Relaxed structures: Pmc21 AlInN2(100) [wurtzite (11-20)] on I4/m CsAgO(110)

3 cells of AlInN2(100) on 2 of CsAgO(110), with [011] along [1-1-1]; the film is strained by −1.0% and −4.2% in the plane and +2.2% along its normal. The learned potential PET-MAD placed the film on the substrate, for up to three pairs of terminations. DFT then relaxed up to 6 Å on each side of the interface, with the rest of the substrate held and the rest of the film rigid, and the same atoms of each slab alone.

The interface (24 Ag, 36 Al, 24 Cs, 36 In, 72 N and 24 O atoms), relaxed in r2SCAN+rVV10:
216
Lattice="-3.0746 7.156 0 -9.2237 -7.156 0 0 0 53.76" pbc="T T F"
Cs -9.22 -4.863 7.041
Cs -6.145 2.293 7.041
Cs -6.142 -2.274 7.05
Cs -3.068 4.882 7.05
O -9.217 -2.047 7.426
O -3.068 -2.047 7.426
Ag -9.22 0.006 7.398
Ag -3.071 0.006 7.398
O -9.226 2.062 7.418
O -3.077 2.062 7.418
Ag -9.224 -2.052 9.469
Ag -3.075 -2.052 9.469
Ag -9.222 2.072 9.459
Ag -3.072 2.072 9.459
O -9.224 -2.039 11.519
O -3.075 -2.039 11.519
Ag -9.224 0.007 11.515
Ag -3.075 0.007 11.515
O -9.224 2.054 11.504
O -3.075 2.054 11.504
Cs -9.224 -4.988 11.624
Cs -6.149 -2.159 11.633
Cs -6.149 2.168 11.624
Cs -3.075 4.997 11.633
Cs -9.224 -2.168 14.462
Cs -3.075 -2.168 14.462
Cs -9.224 2.159 14.454
Cs -3.075 2.159 14.454
O -9.224 -5.117 14.567
O -6.149 -2.054 14.582
Ag -6.149 -0.007 14.571
O -6.149 2.039 14.567
O -3.075 5.102 14.582
Ag -3.075 7.149 14.571
Ag -9.224 -5.106 16.614
Ag -6.149 -2.05 16.629
Ag -6.149 2.05 16.614
Ag -3.075 5.106 16.629
Ag -9.224 -7.149 18.671
O -9.224 -5.102 18.66
O -6.149 -2.039 18.675
Ag -6.149 0.007 18.671
O -6.149 2.054 18.66
O -3.075 5.117 18.675
Cs -9.224 -2.159 18.789
Cs -3.075 -2.159 18.789
Cs -9.224 2.168 18.78
Cs -3.075 2.168 18.78
Cs -9.224 -4.997 21.61
Cs -6.149 -2.168 21.618
Ag -3.052 -0.213 21.601
Cs -6.149 2.159 21.61
Cs -3.075 4.988 21.618
O -3.045 1.833 21.722
Ag -9.225 0.161 21.78
O -9.224 2.192 21.795
O -3.092 -2.216 21.867
O -9.283 -1.88 21.911
Ag -3.175 1.305 23.744
Ag -9.673 -1.469 23.912
Ag -9.043 2.345 23.868
Ag -2.779 -2.112 23.95
Cs -0.439 0.105 25.418
Cs -5.964 2.001 25.364
Cs -2.496 3.736 25.544
Cs -7.049 -1.993 25.618
O -3.27 1 25.795
O -5.06 4.697 25.839
O -5.617 -4.265 25.926
O -10.107 -1.13 25.921
Ag -9.474 0.924 26.111
Ag -4.093 -0.824 26.495
In -8.011 3.21 28
In -5.071 4.888 27.991
In -9.903 -1.491 28.071
In -2.709 1.034 28.052
N -8.165 -2.724 28.224
N -4.132 -1.999 28.247
N -1.103 -0.34 28.232
N -6.225 2.046 28.216
N -1.894 2.97 28.221
In -9.073 -4.59 28.315
In -7.069 0.173 28.395
N -9.122 0.469 28.352
N -3.998 0.717 29.73
N -4.379 3.785 29.707
N -6.049 -4.081 29.811
N -11.16 -1.658 29.773
Al -4.557 -1.072 29.831
Al -5.223 2.138 29.795
Al -2.524 3.737 29.817
Al -3.212 6.864 29.817
N -8.465 -5.819 29.864
Al -7.264 -2.68 29.875
N -6.401 -1.049 29.908
Al -9.693 1.312 29.909
In -9.138 -4.688 31.536
N -8.203 -2.754 31.541
N -3.991 -1.796 31.518
In -9.907 -1.447 31.473
N -1.017 -0.358 31.531
In -2.746 0.924 31.453
N -6.113 2.051 31.512
N -1.997 2.968 31.511
In -7.839 3.34 31.473
In -4.982 4.84 31.47
In -7.045 0.116 31.555
N -9.127 0.566 31.565
N -8.455 -5.784 33.189
N -6 -4.035 33.188
Al -7.253 -2.662 33.188
N -11.124 -1.65 33.188
N -6.406 -1.014 33.189
Al -4.555 -1.024 33.188
N -3.95 0.736 33.188
Al -9.679 1.361 33.188
Al -5.203 2.109 33.188
Al -2.505 3.747 33.188
N -4.356 3.757 33.189
Al -3.154 6.879 33.188
In -9.108 -4.689 34.868
N -8.188 -2.75 34.868
N -4.008 -1.79 34.867
In -9.882 -1.431 34.868
N -1.014 -0.365 34.868
In -7.059 0.082 34.868
N -9.132 0.596 34.867
In -2.708 0.954 34.868
N -6.138 2.021 34.868
N -1.958 2.981 34.867
In -7.832 3.339 34.868
In -5.009 4.852 34.868
N -8.455 -5.784 36.548
N -6 -4.035 36.547
Al -7.253 -2.662 36.548
N -11.124 -1.65 36.547
N -6.406 -1.014 36.548
Al -4.555 -1.024 36.547
N -3.95 0.736 36.547
Al -9.679 1.361 36.547
Al -5.203 2.109 36.548
Al -2.505 3.747 36.547
N -4.356 3.757 36.548
Al -3.154 6.879 36.548
In -9.108 -4.689 38.228
N -8.188 -2.75 38.227
N -4.008 -1.79 38.227
In -9.882 -1.431 38.228
N -1.014 -0.365 38.227
In -7.059 0.082 38.228
N -9.132 0.596 38.227
In -2.708 0.954 38.228
N -6.138 2.021 38.227
N -1.958 2.981 38.227
In -7.832 3.339 38.228
In -5.009 4.852 38.228
N -8.455 -5.784 39.908
N -6 -4.035 39.907
Al -7.253 -2.662 39.907
N -11.124 -1.65 39.907
N -6.406 -1.014 39.908
Al -4.555 -1.024 39.907
N -3.95 0.736 39.907
Al -9.679 1.361 39.907
Al -5.203 2.109 39.907
Al -2.505 3.747 39.907
N -4.356 3.757 39.908
Al -3.154 6.879 39.907
In -9.108 -4.689 41.588
N -8.188 -2.75 41.587
N -4.008 -1.79 41.587
In -9.882 -1.431 41.587
N -1.014 -0.365 41.587
In -7.059 0.082 41.588
N -9.132 0.596 41.587
In -2.708 0.954 41.587
N -6.138 2.021 41.587
N -1.958 2.981 41.587
In -7.832 3.339 41.587
In -5.009 4.852 41.588
Al -7.239 -2.664 43.233
Al -4.575 -1.023 43.236
Al -9.699 1.362 43.236
Al -5.189 2.107 43.233
Al -2.525 3.747 43.236
Al -3.14 6.878 43.233
N -8.48 -5.761 43.287
N -5.986 -4.045 43.281
N -11.11 -1.659 43.281
N -6.43 -0.991 43.287
N -3.936 0.726 43.281
N -4.381 3.78 43.287
N -8.191 -2.777 44.894
N -4.031 -1.827 44.9
N -1.017 -0.392 44.894
N -9.155 0.558 44.9
N -6.141 1.994 44.894
N -1.981 2.944 44.9
In -9.149 -4.694 45.025
In -9.865 -1.482 45.011
In -7.1 0.076 45.025
In -2.691 0.903 45.011
In -7.815 3.288 45.011
In -5.05 4.847 45.025
Al -7.037 -2.692 46.35
Al -12.162 -0.307 46.35
Al -4.987 2.079 46.35
Al -4.728 -0.89 46.355
Al -9.852 1.495 46.355
Al -2.678 3.881 46.355
N -8.523 -5.819 46.697
N -5.993 -4.103 46.679
N -11.117 -1.718 46.679
N -6.473 -1.048 46.697
N -3.943 0.667 46.679
N -4.423 3.723 46.697

The strained slab of Pmc21 AlInN2(100) [wurtzite (11-20)] alone (36 Al, 36 In and 72 N atoms), relaxed in r2SCAN+rVV10:
144
Lattice="-3.0746 7.156 0 -9.2237 -7.156 0 0 0 32" pbc="T T F"
N -8.207 -2.734 6.747
In -9.84 -1.425 6.745
N -1.033 -0.348 6.748
In -2.666 0.962 6.745
N -6.157 2.037 6.747
In -7.79 3.347 6.745
In -9.118 -4.601 6.754
N -4.003 -1.852 6.768
In -7.069 0.17 6.754
N -9.128 0.533 6.768
N -1.953 2.919 6.768
In -5.019 4.942 6.754
N -8.457 -5.787 8.359
N -6.042 -4.053 8.358
Al -7.272 -2.654 8.374
N -11.167 -1.668 8.358
Al -4.557 -1.056 8.379
N -6.407 -1.017 8.358
N -3.993 0.718 8.358
Al -9.681 1.329 8.379
Al -5.222 2.117 8.374
Al -2.507 3.714 8.379
N -4.358 3.754 8.359
Al -3.172 6.888 8.374
In -9.896 -1.433 10.048
In -2.722 0.952 10.048
In -7.846 3.337 10.047
In -9.098 -4.676 10.056
N -8.182 -2.729 10.073
N -4.011 -1.794 10.08
N -1.008 -0.344 10.073
In -7.048 0.094 10.055
N -9.135 0.591 10.08
N -6.132 2.042 10.073
N -1.961 2.976 10.08
In -4.999 4.865 10.055
N -8.461 -5.775 11.739
N -6.006 -4.026 11.739
Al -7.259 -2.652 11.739
N -11.13 -1.64 11.739
N -6.412 -1.004 11.739
Al -4.56 -1.014 11.739
N -3.956 0.745 11.739
Al -9.685 1.371 11.739
Al -5.209 2.118 11.739
N -4.362 3.767 11.739
Al -2.511 3.756 11.739
Al -3.16 6.889 11.739
In -9.114 -4.68 13.419
N -8.194 -2.74 13.418
N -4.014 -1.78 13.418
In -9.888 -1.422 13.419
N -1.02 -0.355 13.418
In -7.065 0.091 13.419
N -9.138 0.605 13.418
In -2.714 0.964 13.419
N -6.144 2.03 13.418
N -1.964 2.991 13.418
In -7.838 3.349 13.419
In -5.015 4.862 13.419
N -8.461 -5.775 15.099
N -6.006 -4.026 15.098
Al -7.259 -2.652 15.098
N -11.13 -1.64 15.098
N -6.412 -1.004 15.099
Al -4.56 -1.014 15.098
N -3.956 0.745 15.098
Al -9.685 1.371 15.098
Al -5.209 2.118 15.098
N -4.362 3.767 15.099
Al -2.511 3.756 15.098
Al -3.16 6.889 15.098
In -9.114 -4.68 16.779
N -8.194 -2.74 16.778
N -4.014 -1.78 16.778
In -9.888 -1.422 16.779
N -1.02 -0.355 16.778
In -7.065 0.091 16.779
N -9.138 0.605 16.778
In -2.714 0.964 16.779
N -6.144 2.03 16.778
N -1.964 2.991 16.778
In -7.838 3.349 16.779
In -5.015 4.862 16.779
N -8.461 -5.775 18.459
N -6.006 -4.026 18.458
Al -7.259 -2.652 18.458
N -11.13 -1.64 18.458
N -6.412 -1.004 18.459
Al -4.56 -1.014 18.458
N -3.956 0.745 18.458
Al -9.685 1.371 18.458
Al -5.209 2.118 18.458
N -4.362 3.767 18.459
Al -2.511 3.756 18.458
Al -3.16 6.889 18.458
In -9.114 -4.68 20.139
N -8.194 -2.74 20.138
N -4.014 -1.78 20.137
In -9.888 -1.422 20.138
N -1.02 -0.355 20.138
In -7.065 0.091 20.139
N -9.138 0.605 20.137
In -2.714 0.964 20.138
N -6.144 2.03 20.138
N -1.964 2.991 20.137
In -7.838 3.349 20.138
In -5.015 4.862 20.139
N -8.486 -5.752 21.838
N -5.992 -4.035 21.832
Al -7.245 -2.654 21.784
N -11.116 -1.65 21.832
N -6.436 -0.981 21.838
Al -4.581 -1.014 21.787
N -3.942 0.736 21.832
Al -9.705 1.372 21.787
Al -5.195 2.117 21.784
N -4.386 3.79 21.838
Al -2.531 3.757 21.787
Al -3.146 6.887 21.784
N -8.197 -2.767 23.445
N -1.023 -0.382 23.445
N -6.147 2.003 23.445
N -4.037 -1.817 23.451
N -9.161 0.568 23.451
N -1.987 2.953 23.451
In -9.155 -4.685 23.576
In -9.871 -1.473 23.562
In -7.106 0.086 23.576
In -2.697 0.912 23.562
In -7.821 3.298 23.562
In -5.056 4.856 23.576
Al -7.043 -2.682 24.901
Al -4.734 -0.88 24.906
Al -12.167 -0.297 24.901
Al -9.858 1.505 24.906
Al -4.993 2.088 24.901
Al -2.684 3.89 24.906
N -8.529 -5.809 25.247
N -5.998 -4.094 25.23
N -11.123 -1.708 25.23
N -6.479 -1.038 25.247
N -3.949 0.677 25.23
N -4.429 3.732 25.247

The interface (24 Ag, 36 Al, 24 Cs, 36 In, 72 N and 24 O atoms), relaxed in r2SCAN+rVV10:
216
Lattice="-3.0746 7.156 0 -9.2237 -7.156 0 0 0 53.76" pbc="T T F"
Cs -9.22 -4.863 6.904
Cs -6.142 -2.274 6.914
Cs -6.145 2.293 6.904
Cs -3.068 4.882 6.914
O -9.217 -2.047 7.289
O -3.068 -2.047 7.289
Ag -9.22 0.006 7.261
Ag -3.071 0.006 7.261
O -9.226 2.062 7.281
O -3.077 2.062 7.281
Ag -9.224 -2.052 9.332
Ag -3.075 -2.052 9.332
Ag -9.222 2.072 9.322
Ag -3.072 2.072 9.322
O -9.224 -2.039 11.383
O -3.075 -2.039 11.383
Ag -9.224 0.007 11.379
Ag -3.075 0.007 11.379
O -9.224 2.054 11.368
O -3.075 2.054 11.368
Cs -9.224 -4.988 11.488
Cs -6.149 -2.159 11.496
Cs -6.149 2.168 11.488
Cs -3.075 4.997 11.496
Cs -9.224 -2.168 14.325
Cs -3.075 -2.168 14.325
Cs -9.224 2.159 14.317
Cs -3.075 2.159 14.317
O -9.224 -5.117 14.431
O -6.149 -2.054 14.446
Ag -6.149 -0.007 14.435
O -6.149 2.039 14.431
O -3.075 5.102 14.446
Ag -3.075 7.149 14.435
Ag -9.224 -5.106 16.477
Ag -6.149 -2.05 16.492
Ag -6.149 2.05 16.477
Ag -3.075 5.106 16.492
Ag -9.224 -7.149 18.535
O -9.224 -5.102 18.524
O -6.149 -2.039 18.539
Ag -6.149 0.007 18.535
O -6.149 2.054 18.524
O -3.075 5.117 18.539
Cs -9.224 2.168 18.644
Cs -3.075 2.168 18.644
Cs -9.224 -2.159 18.652
Cs -3.075 -2.159 18.652
O -9.201 2.02 21.394
Cs -9.224 -4.997 21.473
Cs -6.149 -2.168 21.482
O -3.058 -1.863 21.52
Ag -9.211 -0.022 21.48
Cs -6.149 2.159 21.473
Cs -3.075 4.988 21.482
O -9.225 -2.068 21.563
Ag -3.077 0.139 21.969
O -3.095 2.1 22.545
Ag -9.307 2.09 23.434
Ag -3.09 -2.185 23.561
Ag -9.239 -1.926 23.616
Ag -2.877 1.53 24.536
O -9.384 2.233 25.427
Cs -3.001 4.898 25.425
Cs -6.217 -2.107 25.528
O -6.166 4.513 25.525
Ag -9.392 0.181 25.639
O -9.309 -1.859 25.66
Cs -6.371 1.889 25.682
Cs -9.144 -4.67 26.095
Ag -2.889 -0.738 26.235
O -2.471 1.259 26.655
Al -2.962 1.915 28.216
N -11.877 -0.515 28.301
N -4.815 1.849 28.328
N -2.267 3.613 28.303
N -6.707 -2.961 28.372
N -4.258 -1.206 28.398
N -9.281 1.132 28.403
Al -10.096 -0.448 28.602
Al -7.229 -4.611 28.776
Al -4.972 -2.788 28.786
Al -5.278 0.211 28.811
Al -3.238 5.021 28.773
In -9.449 -6.569 30.003
In -10.224 -3.443 29.987
N -2.295 1.132 30.032
In -5.258 2.966 30.029
In -7.422 -1.855 30.051
N -9.482 -1.378 30.121
In -2.954 -0.917 30.06
In -8.059 1.38 30.101
N -8.466 -4.659 30.155
N -6.435 0.048 30.229
N -7.353 3.42 30.204
N -4.385 4.91 30.203
Al -7.528 -4.571 31.833
N -6.707 -2.904 31.777
Al -4.85 -2.919 31.832
N -4.215 -1.17 31.777
Al -9.996 -0.554 31.797
N -11.849 -0.488 31.753
N -9.358 1.198 31.785
Al -2.806 1.849 31.768
N -4.661 1.874 31.773
N -2.176 3.604 31.774
Al -3.419 4.991 31.842
Al -5.465 0.204 31.852
In -9.394 -6.59 33.475
N -8.474 -4.651 33.474
In -10.168 -3.332 33.475
In -7.344 -1.819 33.475
N -9.418 -1.305 33.474
In -2.994 -0.947 33.475
N -6.424 0.12 33.474
N -2.244 1.08 33.474
In -8.118 1.439 33.475
In -5.295 2.952 33.475
N -7.368 3.466 33.474
N -4.374 4.891 33.474
Al -7.539 -4.562 35.154
N -6.692 -2.914 35.155
Al -4.84 -2.924 35.154
N -4.236 -1.165 35.154
N -11.816 -0.529 35.155
Al -9.965 -0.539 35.154
Al -5.489 0.208 35.154
N -9.36 1.22 35.154
Al -2.791 1.846 35.154
N -4.642 1.857 35.155
N -2.186 3.606 35.154
Al -3.439 4.979 35.154
In -9.394 -6.59 36.835
N -8.474 -4.651 36.834
In -10.168 -3.332 36.834
In -7.344 -1.819 36.835
N -9.418 -1.305 36.834
In -2.994 -0.947 36.834
N -6.424 0.12 36.834
N -2.244 1.08 36.834
In -8.118 1.439 36.834
In -5.295 2.952 36.835
N -7.368 3.466 36.834
N -4.374 4.891 36.834
Al -7.539 -4.562 38.514
N -6.692 -2.914 38.514
Al -4.84 -2.924 38.514
N -4.236 -1.165 38.514
N -11.816 -0.529 38.514
Al -9.965 -0.539 38.514
Al -5.489 0.208 38.514
N -9.36 1.22 38.514
Al -2.791 1.846 38.514
N -4.642 1.857 38.514
N -2.186 3.606 38.514
Al -3.439 4.979 38.514
In -9.394 -6.59 40.194
N -8.474 -4.651 40.193
In -10.168 -3.332 40.194
In -7.344 -1.819 40.194
N -9.418 -1.305 40.193
In -2.994 -0.947 40.194
N -6.424 0.12 40.193
N -2.244 1.08 40.193
In -8.118 1.439 40.194
In -5.295 2.952 40.194
N -7.368 3.466 40.193
N -4.374 4.891 40.193
Al -7.539 -4.562 41.873
N -6.692 -2.914 41.874
Al -4.84 -2.924 41.873
N -4.236 -1.165 41.873
N -11.816 -0.529 41.874
Al -9.965 -0.539 41.873
Al -5.489 0.208 41.873
N -9.36 1.22 41.873
Al -2.791 1.846 41.873
N -4.642 1.857 41.874
N -2.186 3.606 41.873
Al -3.439 4.979 41.873
In -9.386 -6.586 43.547
N -8.463 -4.643 43.543
In -7.336 -1.815 43.547
N -9.415 -1.321 43.535
N -6.413 0.127 43.543
N -2.241 1.064 43.535
In -5.286 2.956 43.547
N -7.365 3.45 43.535
N -4.363 4.898 43.543
In -10.169 -3.347 43.553
In -2.995 -0.961 43.553
In -8.12 1.424 43.553
Al -7.545 -4.565 45.232
Al -4.837 -2.965 45.228
N -6.686 -2.922 45.246
N -4.263 -1.191 45.246
Al -9.961 -0.579 45.228
N -11.811 -0.536 45.246
Al -5.496 0.206 45.232
N -9.387 1.194 45.246
N -4.637 1.849 45.246
Al -2.787 1.806 45.228
N -2.213 3.58 45.246
Al -3.446 4.977 45.232
In -9.406 -6.496 46.839
In -10.097 -3.333 46.844
In -7.356 -1.725 46.839
N -9.414 -1.372 46.843
In -2.923 -0.947 46.844
N -2.24 1.013 46.843
In -8.047 1.438 46.844
In -5.307 3.046 46.839
N -7.364 3.398 46.843
N -8.473 -4.647 46.863
N -6.423 0.124 46.863
N -4.373 4.894 46.863

The strained slab of Pmc21 AlInN2(100) [wurtzite (11-20)] alone (36 Al, 36 In and 72 N atoms), relaxed in r2SCAN+rVV10:
144
Lattice="-3.0746 7.156 0 -9.2237 -7.156 0 0 0 32" pbc="T T F"
N -6.756 -2.944 6.733
N -11.88 -0.559 6.733
N -4.706 1.826 6.733
N -4.219 -1.234 6.75
N -9.343 1.152 6.75
N -2.169 3.537 6.75
Al -7.317 -4.592 7.077
Al -5.008 -2.792 7.068
Al -10.132 -0.407 7.068
Al -5.268 0.179 7.077
Al -2.958 1.979 7.068
Al -3.218 4.949 7.077
In -9.428 -6.6 8.418
In -10.146 -3.389 8.43
In -7.378 -1.83 8.418
In -2.972 -1.004 8.43
In -8.097 1.381 8.43
In -5.328 2.941 8.418
N -8.462 -4.683 8.548
N -9.444 -1.343 8.539
N -6.413 0.087 8.548
N -2.27 1.042 8.539
N -7.394 3.427 8.539
N -4.363 4.858 8.548
Al -7.517 -4.572 10.208
N -6.711 -2.899 10.157
Al -4.857 -2.93 10.203
N -4.218 -1.182 10.164
N -11.835 -0.514 10.157
Al -9.981 -0.545 10.203
Al -5.467 0.199 10.208
N -9.343 1.203 10.164
Al -2.807 1.841 10.203
N -4.662 1.872 10.157
N -2.169 3.589 10.164
Al -3.417 4.97 10.208
In -9.387 -6.596 11.859
N -8.466 -4.657 11.858
In -10.161 -3.338 11.859
In -7.337 -1.825 11.859
N -9.411 -1.311 11.858
In -2.987 -0.953 11.859
N -6.417 0.114 11.858
N -2.237 1.074 11.858
In -8.111 1.433 11.859
In -5.288 2.946 11.859
N -7.361 3.46 11.858
N -4.367 4.885 11.858
Al -7.532 -4.569 13.538
N -6.684 -2.92 13.539
Al -4.833 -2.93 13.538
N -4.229 -1.171 13.538
N -11.809 -0.535 13.539
Al -9.958 -0.545 13.538
Al -5.482 0.202 13.538
N -9.353 1.214 13.538
Al -2.784 1.84 13.538
N -4.635 1.85 13.539
N -2.179 3.6 13.538
Al -3.432 4.973 13.538
In -9.387 -6.596 15.219
N -8.466 -4.657 15.218
In -10.161 -3.338 15.218
In -7.337 -1.825 15.219
N -9.411 -1.311 15.218
In -2.987 -0.953 15.218
N -6.417 0.114 15.218
N -2.237 1.074 15.218
In -8.111 1.433 15.218
In -5.288 2.946 15.219
N -7.361 3.46 15.218
N -4.367 4.885 15.218
Al -7.532 -4.569 16.898
N -6.684 -2.92 16.898
Al -4.833 -2.93 16.898
N -4.229 -1.171 16.898
N -11.809 -0.535 16.898
Al -9.958 -0.545 16.898
Al -5.482 0.202 16.898
N -9.353 1.214 16.898
Al -2.784 1.84 16.898
N -4.635 1.85 16.898
N -2.179 3.6 16.898
Al -3.432 4.973 16.898
In -9.387 -6.596 18.578
N -8.466 -4.657 18.577
In -10.161 -3.338 18.578
In -7.337 -1.825 18.578
N -9.411 -1.311 18.577
In -2.987 -0.953 18.578
N -6.417 0.114 18.577
N -2.237 1.074 18.577
In -8.111 1.433 18.578
In -5.288 2.946 18.578
N -7.361 3.46 18.577
N -4.367 4.885 18.577
Al -7.532 -4.569 20.257
N -6.684 -2.92 20.258
Al -4.833 -2.93 20.257
N -4.229 -1.171 20.257
N -11.809 -0.535 20.258
Al -9.958 -0.545 20.257
Al -5.482 0.202 20.257
N -9.353 1.214 20.257
Al -2.784 1.84 20.257
N -4.635 1.85 20.258
N -2.179 3.6 20.257
Al -3.432 4.973 20.257
In -9.378 -6.592 21.931
N -8.456 -4.649 21.927
In -10.162 -3.353 21.937
In -7.329 -1.821 21.931
N -9.408 -1.327 21.919
In -2.988 -0.967 21.937
N -6.406 0.121 21.927
N -2.234 1.058 21.919
In -8.113 1.418 21.937
In -5.279 2.95 21.931
N -7.358 3.444 21.919
N -4.356 4.892 21.927
Al -7.538 -4.571 23.616
Al -4.83 -2.971 23.612
N -6.679 -2.928 23.63
N -4.256 -1.197 23.63
Al -9.954 -0.585 23.612
N -11.803 -0.542 23.63
Al -5.488 0.2 23.616
N -9.38 1.188 23.63
N -4.63 1.843 23.63
Al -2.78 1.8 23.612
N -2.206 3.573 23.63
Al -3.439 4.971 23.616
In -9.399 -6.502 25.222
N -8.466 -4.653 25.247
In -10.09 -3.339 25.228
In -7.349 -1.731 25.222
N -9.407 -1.379 25.227
In -2.916 -0.953 25.228
N -6.416 0.118 25.247
N -2.233 1.007 25.227
In -8.04 1.432 25.228
In -5.3 3.039 25.222
N -7.357 3.392 25.227
N -4.366 4.888 25.247
